Relaxed structures from a DFT study of interstitial H in amorphous InGaZnO4 (cooled at 270 K/ps)

They can include metastable forms and reference structures, such as a clean host or a free molecule. Learned potentials proposed many of the starting structures, and made any amorphous part.

A periodic cell (Ga24HIn24O96Zn24, charge -1), relaxed in HSE06:
169
Lattice="13.0541 0 0 0 13.0541 0 0 0 13.0541" pbc="T T T"
O 11.183 4.295 0.232
O 9.729 2.02 0.32
O 4.442 11.854 0.25
In 4.729 6.837 0.452
O 10.061 11.737 0.546
O 7.241 10.171 0.718
O 9.721 8.182 0.754
Zn 4.119 3.216 1.036
O 0.299 12.168 1.04
In 2.631 12.714 0.952
O 0.012 2.402 1.059
Zn 6.802 4.669 1.087
O 2.223 10.005 1.161
Ga 11.236 2.707 1.265
O 4.768 9.22 1.261
Zn 9.448 0.33 1.356
O 8.816 4.897 1.391
In 9.169 10.088 1.371
Ga 0.46 10.209 1.532
O 3.119 1.613 1.729
Zn 6.641 1.719 1.72
Zn 12.396 6.982 1.735
O 6.302 6.399 1.759
O 0.454 5.225 1.949
In 5.624 11.086 1.885
Zn 9.447 6.672 1.97
O 3.105 7.018 1.962
O 5.831 3.419 2.226
Ga 3.2 8.853 2.205
O 12.946 8.658 2.394
O 5.777 0.128 2.51
O 11.075 0.655 2.546
In 1.491 2.538 2.611
Ga 12.607 12.783 2.639
O 8.293 1.22 2.654
O 2.924 4.161 2.658
Ga 2.076 5.775 2.769
O 3.176 12.113 2.863
O 10.982 3.322 3.008
O 11.081 6.422 3.122
Zn 9.152 4.219 3.163
O 9.995 9.963 3.234
O 0.047 11.093 3.33
Zn 4.109 0.693 3.426
Ga 6.658 6.465 3.525
O 6.849 10.952 3.607
O 0.742 0.682 3.709
Zn 4.635 3.894 3.689
O 8.468 6.124 3.747
In 12.423 4.774 3.796
O 3.394 9.065 3.956
In 11.934 9.349 4.028
Zn 1.783 12.021 4.123
In 7.068 0.013 4.172
In 9.951 1.541 4.152
O 1.094 6.178 4.303
O 6.362 8.1 4.25
O 5.197 5.666 4.397
O 0.782 3.247 4.534
O 3.965 2.264 4.602
O 9.072 12.651 4.606
Ga 9.479 10.89 4.736
O 9.052 3.328 4.848
Ga 6.682 9.742 4.966
In 10.034 6.497 5.14
In 4.505 7.668 5.16
Zn 13.033 1.62 5.353
O 6.872 1.825 5.425
Zn 2.275 9.646 5.418
O 5.149 12.795 5.357
O 0.432 8.893 5.496
O 11.501 5.109 5.615
O 10.856 8.343 5.609
O 11.162 10.912 5.589
Ga 1.25 7.186 5.816
O 8.282 10.016 5.834
O 11.214 1.437 5.895
O 2.335 11.492 5.9
In 2.552 2.992 6.016
O 5.213 9.676 6.077
Ga 7.833 3.201 6.191
Ga 5.326 1.331 6.278
O 3.154 4.949 6.34
O 2.829 7.964 6.309
Zn 5.013 5.019 6.392
Zn 4.38 11.452 6.519
Zn 10.856 12.558 6.533
O 6.794 4.569 6.735
Zn 12.104 9.575 6.748
O 1.345 1.263 6.801
O 8.939 6.892 6.852
Zn 9.331 8.764 6.901
O 5.361 6.936 7.093
Zn 1.119 12.353 7.189
O 9.277 0.329 7.256
O 4.22 2.406 7.259
In 12.469 4.719 7.34
O 0.731 6.421 7.412
Ga 10.256 1.836 7.782
O 8.785 3.026 7.84
O 1.22 3.679 7.82
In 7.247 6.382 7.821
O 12.299 12.319 7.785
O 6.103 0.661 7.945
Zn 2.405 5.349 8.068
In 4.983 8.789 8.08
Zn 7.793 12.89 8.236
O 11.541 3.104 8.325
O 4.661 10.863 8.39
O 12.634 9.217 8.538
Ga 1.291 1.997 8.571
O 9.73 9.655 8.637
O 6.993 8.409 8.739
O 1.857 11.724 8.81
O 11.808 5.7 9.117
Zn 12.937 7.249 9.051
O 3.258 8.44 9.125
In 4.81 1.675 9.161
O 7.394 11.378 9.399
O 10.441 0.928 9.502
Ga 8.35 3.636 9.533
O 7.495 5.242 9.547
Ga 8.086 9.67 9.491
In 1.791 9.811 9.488
Ga 11.993 12.962 9.489
Ga 11.257 9.796 9.645
O 2.789 1.746 9.651
O 0.365 1.025 9.828
Ga 11.521 4.099 9.944
O 2.869 5.475 9.891
Ga 5.586 11.395 9.859
In 2.582 12.758 10.45
O 7.828 2.116 10.529
O 5.18 3.204 10.485
O 0.915 8.087 10.531
O 11.697 11.376 10.457
O 4.792 12.947 10.512
Zn 2.878 7.242 10.591
O 9.875 3.725 10.731
O 11.19 8.508 11.006
O 12.813 3.652 11.101
O 5.541 10.115 11.237
O 2.387 10.788 11.229
In 3.453 4.094 11.257
Zn 7.319 6.08 11.288
O 8.437 9.166 11.274
In 9.879 1.602 11.358
Ga 6.534 2.825 11.686
O 9.264 6.233 11.765
O 11.76 0.714 11.937
In 0.524 1.873 11.964
Ga 9.705 7.953 11.965
Ga 12.832 8.33 11.958
O 1.974 0.461 12.245
O 6.345 7.432 12.185
Ga 6.803 9.204 12.248
O 7.506 4.273 12.313
O 3.416 7.852 12.271
H 7.336 12.735 12.373
Zn 5.751 13.006 12.363
O 1.934 3.569 12.53
In 3.726 9.909 12.478
In 11.865 11.803 12.54
Ga 9.461 4.611 12.66
In 0.18 4.738 12.893
O 4.562 4.776 12.917
O 12.742 6.788 12.889
O 12.636 9.873 12.936
O 5.744 1.865 13.003

A periodic cell (Ga24HIn24O96Zn24, charge -1), relaxed in r2SCAN:
169
Lattice="13.0541 0 0 0 13.0541 0 0 0 13.0541" pbc="T T T"
O 11.248 4.403 0.253
O 4.363 11.841 0.266
O 9.806 2.197 0.355
In 4.771 6.905 0.485
O 10.06 11.801 0.508
O 7.231 10.323 0.629
O 9.641 8.185 0.742
In 2.541 12.724 0.984
O 0.058 2.413 1.098
Zn 3.809 3.452 1.076
Zn 6.778 4.639 1.062
O 0.373 12.189 1.065
O 2.212 9.971 1.186
Zn 9.517 0.447 1.307
Ga 11.298 2.806 1.271
O 4.769 9.213 1.271
In 9.166 10.135 1.336
O 8.791 4.836 1.353
Ga 0.459 10.172 1.617
Zn 6.691 1.716 1.67
O 3.103 1.634 1.774
O 6.329 6.374 1.773
Zn 12.361 6.993 1.805
Zn 9.412 6.636 1.909
In 5.605 11.088 1.9
O 0.475 5.235 2.039
O 3.124 6.993 1.989
O 5.703 3.337 2.055
Ga 3.204 8.834 2.24
O 5.796 0.13 2.442
O 12.976 8.633 2.511
O 11.072 0.6 2.596
O 8.315 1.235 2.654
In 1.466 2.548 2.694
Ga 12.622 12.783 2.665
O 2.911 4.196 2.783
Ga 2.057 5.837 2.881
O 3.217 12.074 2.857
O 11.053 3.313 3.046
Zn 9.196 4.211 3.114
O 11.034 6.364 3.096
O 10.009 9.971 3.193
Zn 4.13 0.678 3.4
O 0.076 11.104 3.361
Ga 6.664 6.429 3.55
O 6.864 10.916 3.612
O 0.755 0.69 3.748
Zn 4.703 3.832 3.668
O 8.467 6.104 3.717
In 12.417 4.811 3.863
O 3.372 8.93 4.006
In 7.083 0.029 4.142
In 11.944 9.368 4.141
Zn 1.814 12.016 4.118
In 9.967 1.556 4.153
O 6.279 8.024 4.328
O 5.268 5.534 4.428
O 1.062 6.301 4.4
O 3.99 2.246 4.648
O 0.786 3.279 4.609
Ga 9.403 10.867 4.669
O 9.067 12.658 4.653
O 9.103 3.372 4.815
Ga 6.644 9.687 4.981
In 9.996 6.478 5.137
In 4.42 7.442 5.211
O 5.155 12.873 5.24
Zn 13.02 1.63 5.38
O 6.912 1.897 5.403
Zn 2.454 9.726 5.49
O 10.924 8.26 5.575
O 0.492 9.141 5.638
O 11.069 10.91 5.579
O 11.465 5.086 5.671
O 8.275 9.964 5.817
O 11.213 1.429 5.947
Ga 1.175 7.38 5.899
O 2.474 11.587 5.873
In 2.538 3.129 6.02
Ga 5.28 1.468 6.132
O 5.18 9.745 6.084
Ga 7.919 3.246 6.186
O 3.19 5.111 6.266
O 2.832 8.029 6.424
Zn 5.051 4.818 6.52
Zn 4.517 11.58 6.538
Zn 10.689 12.558 6.498
O 1.344 1.319 6.793
O 6.892 4.605 6.786
O 8.97 6.958 6.884
Zn 9.528 8.816 6.852
Zn 12.357 10.136 6.9
O 5.287 6.889 7.145
Zn 1.248 12.431 7.105
O 4.415 2.752 7.197
O 9.185 0.415 7.261
In 12.477 4.776 7.392
O 0.702 6.509 7.461
O 12.339 12.121 7.589
O 5.903 0.557 7.788
Ga 10.368 1.838 7.788
O 8.996 3.15 7.776
O 1.301 3.766 7.791
In 7.235 6.501 7.801
Zn 2.44 5.515 7.998
In 4.867 8.808 8.029
Zn 7.652 12.867 8.066
O 11.744 3.058 8.373
O 4.54 10.902 8.385
Ga 1.215 2.079 8.554
O 12.637 9.215 8.587
O 9.727 9.697 8.625
O 6.9 8.477 8.728
O 1.699 11.71 8.782
In 4.838 1.77 9.07
Zn 12.882 7.247 9.121
O 11.809 5.66 9.223
O 3.214 8.492 9.199
O 7.335 11.414 9.343
Ga 12.149 12.819 9.331
O 10.688 0.859 9.37
O 2.807 1.709 9.434
Ga 8.473 3.827 9.41
Ga 8.056 9.699 9.43
O 7.508 5.353 9.54
In 1.68 9.814 9.514
Ga 11.228 9.759 9.676
O 0.444 0.943 9.816
Ga 5.527 11.395 9.817
O 2.802 5.55 9.854
O 7.342 2.341 9.985
Ga 11.564 4.005 10.02
H 7.931 1.58 10.233
In 2.495 12.816 10.348
O 11.807 11.335 10.435
O 4.764 12.986 10.441
O 4.959 3.134 10.625
Zn 2.828 7.282 10.63
O 0.881 8.078 10.6
O 9.85 3.626 10.704
O 11.165 8.493 11.049
O 12.949 3.651 11.137
O 8.427 9.17 11.223
O 5.501 10.183 11.249
O 2.3 10.861 11.242
In 3.382 4.258 11.289
Zn 7.347 6.108 11.32
In 9.866 1.111 11.414
Ga 6.455 2.893 11.63
O 9.278 6.157 11.805
In 0.566 1.866 12.044
Ga 9.654 7.904 11.96
Ga 12.801 8.342 12.019
O 11.872 0.702 12.058
O 2.197 0.618 12.22
O 6.371 7.478 12.199
Ga 6.801 9.261 12.207
Zn 5.189 0.135 12.315
O 7.479 4.248 12.256
O 3.397 7.861 12.303
In 3.658 9.922 12.465
In 11.911 11.777 12.543
Ga 9.487 4.43 12.637
O 2.033 3.662 12.723
O 6.326 1.517 12.797
O 4.599 4.841 12.922
In 0.229 4.796 12.952
O 12.792 6.832 12.987
O 12.59 9.859 13.039

A periodic cell (Ga24HIn24O96Zn24, charge -1), relaxed in HSE06:
169
Lattice="13.0541 0 0 0 13.0541 0 0 0 13.0541" pbc="T T T"
O 11.238 4.437 0.246
O 4.356 11.859 0.278
O 9.844 2.178 0.365
In 4.771 6.905 0.473
O 10.086 11.782 0.527
O 7.243 10.329 0.644
O 9.639 8.198 0.752
In 2.534 12.746 0.982
O 0.043 2.423 1.091
Zn 3.812 3.464 1.077
Zn 6.788 4.647 1.067
O 0.367 12.18 1.08
O 2.213 9.961 1.19
Zn 9.556 0.453 1.326
Ga 11.291 2.852 1.266
O 8.796 4.825 1.346
O 4.776 9.241 1.268
In 9.172 10.14 1.347
Ga 0.465 10.173 1.618
Zn 6.693 1.72 1.677
O 3.081 1.652 1.756
O 6.313 6.375 1.771
Zn 12.37 6.987 1.804
Zn 9.412 6.626 1.902
In 5.612 11.104 1.896
O 0.471 5.231 2.03
O 3.125 7.002 1.983
O 5.707 3.35 2.059
Ga 3.219 8.837 2.228
O 5.792 0.136 2.453
O 12.929 8.651 2.499
O 11.063 0.554 2.661
O 8.313 1.225 2.661
In 1.452 2.555 2.678
Ga 12.623 12.77 2.68
O 2.902 4.198 2.766
O 3.202 12.114 2.846
Ga 2.057 5.834 2.858
O 11.062 3.314 3.049
Zn 9.214 4.207 3.12
O 11.031 6.345 3.089
O 9.998 10.006 3.201
Zn 4.128 0.71 3.386
O 0.089 11.096 3.37
Ga 6.664 6.437 3.541
O 6.84 10.938 3.612
O 0.754 0.697 3.737
Zn 4.692 3.855 3.664
O 8.462 6.092 3.718
In 12.423 4.808 3.861
O 3.391 8.977 3.986
In 7.071 0.037 4.145
In 11.929 9.381 4.135
Zn 1.819 12.034 4.117
In 9.953 1.538 4.17
O 6.314 8.051 4.287
O 5.246 5.582 4.42
O 1.063 6.288 4.375
O 3.995 2.259 4.64
O 0.795 3.275 4.591
Ga 9.413 10.89 4.686
O 9.037 12.666 4.671
O 9.099 3.349 4.82
Ga 6.664 9.703 4.966
In 10.001 6.484 5.121
In 4.466 7.541 5.195
O 5.164 12.867 5.271
Zn 13.022 1.637 5.37
O 6.905 1.893 5.407
O 10.88 8.281 5.538
Zn 2.391 9.694 5.462
O 0.463 9.089 5.633
O 11.079 10.919 5.583
O 11.486 5.119 5.665
O 8.276 9.982 5.816
O 11.219 1.427 5.947
Ga 1.183 7.333 5.886
O 2.454 11.552 5.867
In 2.55 3.092 6.022
O 5.195 9.704 6.069
Ga 5.297 1.446 6.166
Ga 7.905 3.244 6.184
O 3.177 5.052 6.299
O 2.829 8.001 6.373
Zn 5.046 4.885 6.476
Zn 4.492 11.532 6.505
Zn 10.736 12.566 6.522
O 1.353 1.303 6.782
O 6.874 4.607 6.765
Zn 9.5 8.806 6.847
O 8.96 6.945 6.858
Zn 12.356 10.114 6.9
O 5.314 6.919 7.116
Zn 1.265 12.42 7.128
O 4.379 2.682 7.209
O 9.211 0.394 7.274
In 12.457 4.773 7.399
O 0.704 6.482 7.451
O 12.364 12.097 7.617
O 5.952 0.589 7.83
Ga 10.345 1.84 7.798
O 8.95 3.131 7.785
O 1.263 3.731 7.795
In 7.242 6.49 7.787
Zn 2.412 5.455 8.019
In 4.906 8.807 8.041
Zn 7.681 12.863 8.101
O 11.675 3.097 8.367
O 4.61 10.887 8.364
Ga 1.242 2.047 8.546
O 12.643 9.211 8.593
O 9.732 9.666 8.636
O 6.918 8.464 8.735
O 1.771 11.692 8.785
In 4.833 1.76 9.083
Zn 12.901 7.247 9.109
O 11.83 5.662 9.23
O 3.228 8.504 9.17
Ga 12.132 12.821 9.349
O 10.696 0.872 9.368
O 2.812 1.678 9.443
Ga 8.457 3.833 9.416
Ga 8.067 9.689 9.445
O 7.353 11.4 9.365
O 7.498 5.363 9.525
In 1.702 9.813 9.526
Ga 11.235 9.749 9.679
O 0.449 0.928 9.794
Ga 5.544 11.394 9.82
O 2.825 5.551 9.865
O 7.336 2.365 10.012
Ga 11.541 4.012 10.021
H 7.922 1.613 10.267
O 11.796 11.325 10.436
In 2.494 12.809 10.367
O 4.761 12.969 10.445
O 4.938 3.115 10.641
Zn 2.856 7.299 10.612
O 0.896 8.088 10.593
O 9.828 3.693 10.704
O 12.908 3.632 11.149
O 11.172 8.496 11.063
O 8.425 9.173 11.236
O 2.325 10.855 11.243
In 3.378 4.259 11.295
Zn 7.342 6.123 11.309
O 5.511 10.201 11.268
In 9.815 1.012 11.426
Ga 6.443 2.905 11.641
O 9.259 6.186 11.818
O 11.867 0.656 12.022
In 0.519 1.854 12.04
Ga 9.657 7.922 11.973
Ga 12.817 8.336 12.014
O 2.137 0.602 12.222
O 6.369 7.492 12.206
Ga 6.803 9.271 12.224
Zn 5.213 0.124 12.309
O 7.461 4.265 12.255
O 3.426 7.879 12.291
In 3.669 9.934 12.479
In 11.917 11.756 12.547
Ga 9.481 4.453 12.613
O 2.011 3.677 12.696
O 6.304 1.536 12.808
In 0.22 4.794 12.939
O 4.578 4.853 12.914
O 12.822 6.831 12.982
O 12.628 9.86 13.022

A periodic cell (Ga24HIn24O96Zn24, charge -1), relaxed in r2SCAN:
169
Lattice="13.0541 0 0 0 13.0541 0 0 0 13.0541" pbc="T T T"
O 11.139 4.307 0.127
O 12.527 9.757 0.138
O 4.403 11.848 0.284
O 9.792 1.93 0.415
O 10.121 11.713 0.411
In 4.773 6.929 0.513
O 9.589 8.166 0.748
O 7.226 10.333 0.679
In 2.547 12.715 0.94
O 0.003 2.392 1.022
Zn 6.685 4.605 0.979
Zn 3.775 3.432 1.077
O 0.406 12.144 1.101
Ga 11.233 2.76 1.172
O 2.215 9.922 1.197
O 8.738 4.816 1.278
O 4.78 9.196 1.308
In 9.186 10.127 1.335
Zn 9.593 0.249 1.385
O 3.066 1.621 1.75
Zn 6.758 1.677 1.692
Ga 0.475 10.062 1.687
O 6.341 6.353 1.766
Zn 12.267 6.943 1.824
Zn 9.266 6.632 1.881
O 5.702 3.275 2.047
O 0.426 5.188 2.031
O 3.1 6.98 2.025
In 5.582 11.095 1.969
Ga 3.205 8.815 2.271
O 5.794 0.138 2.486
In 1.402 2.529 2.631
O 12.952 8.531 2.589
O 8.332 1.043 2.708
Ga 12.655 12.681 2.709
O 11.028 0.32 2.783
O 2.867 4.163 2.776
O 3.264 12.07 2.822
Ga 2.012 5.806 2.874
O 11.043 3.2 2.978
Zn 9.261 4.238 3.024
O 10.941 6.203 3.069
O 10.002 10.1 3.216
Zn 4.12 0.715 3.379
O 0.151 11.017 3.405
Zn 4.68 3.818 3.645
Ga 6.611 6.4 3.552
O 0.777 0.641 3.744
O 8.413 6.078 3.696
O 6.851 10.919 3.686
In 12.384 4.743 3.869
O 3.395 8.986 4.026
In 9.923 1.532 4.111
Zn 1.896 11.973 4.105
In 7.053 0.002 4.217
In 11.902 9.363 4.166
O 6.269 8.011 4.332
O 5.176 5.547 4.399
O 1.014 6.236 4.407
O 0.749 3.228 4.574
O 3.984 2.245 4.657
O 9.086 3.389 4.731
Ga 9.371 10.911 4.74
Ga 6.655 9.651 5.032
O 9.006 12.709 5.012
In 9.949 6.398 5.128
In 4.415 7.479 5.228
Zn 13.021 1.571 5.346
O 5.143 12.887 5.294
O 6.883 1.931 5.364
O 10.892 8.179 5.519
Zn 2.393 9.677 5.515
O 0.462 9.085 5.646
O 11.034 10.888 5.638
O 11.427 4.989 5.693
O 8.292 9.891 5.829
O 11.168 1.456 5.917
Ga 1.138 7.315 5.904
O 2.546 11.536 5.87
In 2.517 3.105 6.003
Ga 7.829 3.36 6.042
O 5.186 9.708 6.138
Ga 5.289 1.482 6.176
O 3.106 5.08 6.293
O 2.79 7.979 6.41
Zn 4.973 4.849 6.526
O 6.832 4.714 6.65
Zn 4.578 11.559 6.561
Zn 10.75 12.569 6.568
O 1.371 1.307 6.733
O 8.941 6.906 6.868
Zn 9.572 8.749 6.864
Zn 12.385 10.122 6.899
Zn 1.391 12.419 7.072
O 4.426 2.78 7.224
O 5.212 6.905 7.186
In 12.446 4.756 7.434
Ga 10.339 2.06 7.548
O 0.661 6.481 7.488
O 12.497 12.104 7.47
O 8.868 3.179 7.641
O 5.992 0.615 7.807
O 1.235 3.712 7.825
In 7.185 6.55 7.788
O 9.592 0.406 7.929
Zn 2.384 5.467 8.041
In 4.771 8.823 8.095
Zn 7.743 0.208 8.449
O 11.588 3.037 8.435
O 4.523 10.96 8.428
Ga 1.244 1.997 8.527
O 12.558 9.218 8.585
O 9.708 9.516 8.645
O 6.823 8.508 8.76
O 1.558 11.839 8.91
In 4.947 1.852 9.116
Zn 12.781 7.29 9.112
H 10.152 12.294 9.06
O 11.762 5.655 9.228
O 3.054 8.592 9.197
O 2.848 1.55 9.328
Ga 8.293 3.731 9.357
Ga 8.052 9.708 9.406
O 7.413 11.466 9.351
Ga 12.689 12.39 9.351
O 7.408 5.335 9.478
O 0.186 1.068 9.707
In 1.491 9.868 9.72
Ga 11.205 9.945 9.708
O 10.794 11.864 9.667
O 7.212 2.29 9.826
Ga 5.618 11.405 9.806
O 2.911 5.558 9.854
Ga 11.448 4.038 10.066
In 2.751 12.778 10.398
O 4.918 13.001 10.488
Zn 2.775 7.314 10.602
O 12.741 10.928 10.632
O 9.722 3.682 10.656
O 0.808 8.004 10.657
O 4.86 2.919 10.902
O 12.886 3.653 11.11
O 11.111 8.624 11.082
Zn 7.263 6.119 11.235
O 8.403 9.222 11.227
O 5.549 10.207 11.258
O 2.497 10.885 11.26
In 3.435 4.312 11.356
In 9.771 1.019 11.451
Ga 6.59 2.713 11.543
O 9.202 6.231 11.726
In 0.484 1.826 11.934
Ga 9.614 7.962 11.94
O 11.852 0.595 11.977
Ga 12.71 8.319 12.055
O 2.104 0.583 12.175
O 7.429 4.218 12.186
O 6.371 7.491 12.213
Ga 6.82 9.277 12.233
O 3.413 7.842 12.285
Zn 5.409 0.043 12.368
Ga 9.389 4.537 12.523
In 3.743 9.888 12.498
In 12.054 11.699 12.529
O 2.004 3.697 12.706
O 6.609 1.388 12.804
In 0.167 4.761 12.938
O 4.596 4.873 13.014
O 12.628 6.776 12.991

A periodic cell (Ga24HIn24O96Zn24, charge -1), relaxed in HSE06:
169
Lattice="13.0541 0 0 0 13.0541 0 0 0 13.0541" pbc="T T T"
O 11.134 4.319 0.128
O 12.561 9.749 0.127
O 4.389 11.868 0.295
O 9.83 1.906 0.415
O 10.142 11.691 0.434
In 4.778 6.934 0.501
O 7.232 10.342 0.691
O 9.578 8.181 0.758
In 2.537 12.74 0.943
O 0.003 2.408 1.01
Zn 6.687 4.614 0.984
Zn 3.759 3.464 1.068
O 0.404 12.142 1.106
Ga 11.233 2.778 1.173
O 2.211 9.905 1.212
O 8.739 4.815 1.278
O 4.782 9.223 1.31
In 9.182 10.13 1.348
Zn 9.623 0.248 1.402
O 3.044 1.637 1.739
Zn 6.752 1.68 1.69
Ga 0.475 10.049 1.694
O 6.327 6.36 1.771
Zn 12.262 6.927 1.825
Zn 9.242 6.636 1.88
O 5.694 3.284 2.04
O 0.419 5.188 2.032
O 3.1 6.981 2.012
In 5.584 11.112 1.961
Ga 3.219 8.809 2.267
O 5.792 0.141 2.493
In 1.395 2.534 2.625
O 12.897 8.538 2.585
O 8.33 1.04 2.709
Ga 12.654 12.673 2.711
O 11.03 0.307 2.818
O 2.857 4.169 2.765
O 3.248 12.101 2.815
Ga 2.01 5.807 2.858
O 11.055 3.194 2.982
Zn 9.303 4.264 3.033
O 10.929 6.167 3.071
O 9.984 10.118 3.225
Zn 4.117 0.74 3.363
O 0.146 11.01 3.401
Zn 4.67 3.832 3.637
Ga 6.607 6.408 3.552
O 0.769 0.643 3.735
O 8.409 6.089 3.702
O 6.823 10.934 3.682
In 12.393 4.741 3.876
O 3.398 8.985 4.018
In 9.911 1.528 4.113
Zn 1.892 11.984 4.101
In 7.048 0.008 4.214
In 11.883 9.373 4.166
O 6.276 8.025 4.313
O 5.172 5.567 4.403
O 1.017 6.228 4.391
O 0.756 3.225 4.56
O 3.985 2.254 4.651
O 9.087 3.379 4.73
Ga 9.372 10.928 4.751
Ga 6.656 9.661 5.017
O 8.99 12.717 5.005
In 9.953 6.404 5.124
In 4.438 7.521 5.229
Zn 13.024 1.577 5.339
O 5.162 12.887 5.317
O 6.889 1.929 5.372
O 10.855 8.196 5.493
Zn 2.366 9.653 5.498
O 0.445 9.054 5.637
O 11.03 10.89 5.646
O 11.444 5.015 5.694
O 8.28 9.911 5.824
O 11.166 1.457 5.917
Ga 1.142 7.29 5.895
O 2.535 11.513 5.862
In 2.535 3.076 6.008
Ga 7.833 3.357 6.045
O 5.19 9.683 6.129
Ga 5.316 1.466 6.202
O 3.105 5.035 6.315
O 2.788 7.955 6.384
Zn 4.975 4.873 6.508
Zn 4.569 11.529 6.537
Zn 10.785 12.576 6.575
O 1.379 1.303 6.729
O 6.83 4.706 6.652
O 8.922 6.905 6.846
Zn 9.541 8.75 6.856
Zn 12.396 10.112 6.896
Zn 1.42 12.417 7.089
O 4.418 2.738 7.229
O 5.227 6.92 7.174
In 12.441 4.747 7.439
Ga 10.332 2.057 7.549
O 0.661 6.461 7.475
O 12.527 12.085 7.467
O 8.861 3.17 7.647
O 6.02 0.631 7.837
O 1.216 3.693 7.828
In 7.186 6.542 7.783
O 9.61 0.398 7.932
Zn 2.368 5.433 8.052
In 4.788 8.821 8.1
O 11.57 3.044 8.433
O 4.561 10.943 8.414
Zn 7.764 0.185 8.473
Ga 1.251 1.983 8.525
O 12.556 9.211 8.585
O 9.701 9.493 8.655
O 6.824 8.499 8.767
O 1.573 11.831 8.926
H 10.174 12.282 9.039
In 4.942 1.846 9.122
Zn 12.801 7.286 9.1
O 11.79 5.642 9.233
O 3.061 8.615 9.186
O 2.848 1.528 9.324
Ga 12.697 12.374 9.349
Ga 8.294 3.741 9.362
Ga 8.051 9.697 9.418
O 7.412 11.45 9.369
O 7.419 5.351 9.472
O 10.81 11.84 9.636
O 0.184 1.055 9.69
In 1.499 9.872 9.74
Ga 11.207 9.928 9.702
O 7.203 2.323 9.839
Ga 5.616 11.4 9.811
O 2.925 5.567 9.859
Ga 11.449 4.033 10.068
In 2.741 12.784 10.415
O 4.902 12.99 10.485
Zn 2.793 7.333 10.592
O 12.743 10.919 10.629
O 9.72 3.723 10.652
O 0.814 8.01 10.654
O 4.848 2.928 10.89
O 12.868 3.626 11.13
O 11.111 8.629 11.096
Zn 7.269 6.129 11.236
O 8.396 9.226 11.238
O 5.55 10.228 11.283
O 2.51 10.889 11.264
In 3.44 4.327 11.354
In 9.743 0.96 11.456
Ga 6.577 2.733 11.544
O 9.197 6.252 11.743
In 0.436 1.796 11.928
O 11.847 0.544 11.954
Ga 9.611 7.978 11.952
Ga 12.716 8.306 12.051
O 2.072 0.587 12.176
O 7.426 4.229 12.187
O 6.376 7.506 12.221
Ga 6.818 9.289 12.246
O 3.439 7.865 12.277
Zn 5.404 0.045 12.357
Ga 9.388 4.553 12.518
In 3.742 9.904 12.513
In 12.062 11.673 12.534
O 2.016 3.753 12.707
O 6.583 1.407 12.8
In 0.166 4.751 12.941
O 4.604 4.894 12.994
O 12.646 6.766 12.988
